Relaxed structures: Pbcm PbO(100) on P21 Te2O5(001)

1 cell of PbO(100) on 1 of Te2O5(001), with [001] along [010]; the film is strained by −0.9% and −2.4% in the plane and +1.2% along its normal. The learned potential PET-MAD placed the film on the substrate, for up to three pairs of terminations. DFT then relaxed up to 6 Å on each side of the interface, with the rest of the substrate held and the rest of the film rigid, and the same atoms of each slab alone.

The interface (46 O, 16 Pb and 12 Te atoms), relaxed in r2SCAN+rVV10:
74
Lattice="4.6808 0 0 0 5.3706 0 0 0 60.48" pbc="T T F"
O 1.762 0.84 7.088
Te 0.272 1.297 7.974
O 0.951 2.681 9.201
O 0.422 5.297 9.355
O 2.999 1.237 10.173
O 3.069 3.908 10.21
Te 1.829 2.623 10.885
Te 4.152 5.284 11.034
O 0.676 1.296 11.73
O 0.733 3.983 11.705
O 2.795 2.541 12.545
O 3.325 5.239 12.726
Te 2.35 1.25 13.906
O 3.993 1.565 14.742
O 1.652 2.97 14.84
Te 0.009 3.286 15.676
O 0.985 4.667 16.856
O 0.438 2.013 17.038
O 3.064 3.296 17.839
O 3.051 0.617 17.877
Te 1.836 4.66 18.508
Te 4.176 1.944 18.701
O 0.71 0.617 19.332
O 0.724 3.308 19.37
O 2.779 4.591 20.171
O 3.325 1.937 20.354
Te 2.35 3.318 21.533
O 3.993 3.634 22.37
O 1.652 5.039 22.467
Te 0.009 5.354 23.303
O 0.947 1.33 24.536
O 0.409 4.048 24.656
O 3.026 2.608 25.54
O 2.996 5.294 25.514
Te 1.787 1.295 26.211
Te 4.149 3.957 26.321
O 0.682 2.659 27
O 0.634 5.328 27.039
O 2.7 1.263 27.903
O 3.258 3.895 27.997
Te 2.561 5.226 29.234
O 4.053 0.324 30.108
Pb 2.889 1.913 32.66
Pb 0.518 4.654 32.671
O 0.536 1.466 33.249
O 2.903 5.105 33.252
O 2.884 2.413 34.834
O 0.537 4.152 34.857
Pb 0.536 1.97 35.418
Pb 2.878 4.59 35.422
Pb 2.871 1.891 38.641
Pb 0.529 4.654 38.643
O 0.532 1.453 39.233
O 2.869 5.091 39.227
O 2.873 2.408 40.821
O 0.528 4.141 40.823
Pb 0.531 1.97 41.412
Pb 2.869 4.58 41.407
Pb 2.871 1.891 44.626
Pb 0.529 4.654 44.628
O 0.532 1.453 45.218
O 2.869 5.091 45.212
O 2.873 2.408 46.806
O 0.528 4.141 46.808
Pb 0.531 1.97 47.397
Pb 2.869 4.58 47.392
Pb 2.878 1.885 50.617
Pb 0.538 4.635 50.619
O 0.535 1.45 51.191
O 2.874 5.075 51.195
O 2.881 2.382 52.794
O 0.537 4.138 52.796
Pb 0.538 1.948 53.366
Pb 2.877 4.571 53.369

The strained slab of Pbcm PbO(100) alone (16 O and 16 Pb atoms), relaxed in r2SCAN+rVV10:
32
Lattice="4.6808 0 0 0 5.3706 0 0 0 34.56" pbc="T T F"
Pb 2.824 1.879 6.928
Pb 0.483 4.64 6.928
O 0.485 1.45 7.517
O 2.825 5.069 7.518
O 2.824 2.387 9.089
O 0.484 4.132 9.089
Pb 0.482 1.953 9.68
Pb 2.822 4.566 9.681
Pb 2.814 1.89 12.906
Pb 0.471 4.653 12.908
O 0.474 1.452 13.497
O 2.811 5.09 13.492
O 2.815 2.407 15.085
O 0.471 4.141 15.087
Pb 0.473 1.969 15.676
Pb 2.811 4.579 15.672
Pb 2.814 1.89 18.891
Pb 0.471 4.653 18.893
O 0.474 1.452 19.482
O 2.811 5.09 19.477
O 2.815 2.407 21.07
O 0.471 4.141 21.072
Pb 0.473 1.969 21.661
Pb 2.811 4.579 21.657
Pb 2.821 1.884 24.881
Pb 0.481 4.634 24.884
O 0.478 1.449 25.456
O 2.817 5.074 25.459
O 2.823 2.382 27.058
O 0.48 4.137 27.06
Pb 0.481 1.947 27.63
Pb 2.82 4.57 27.634
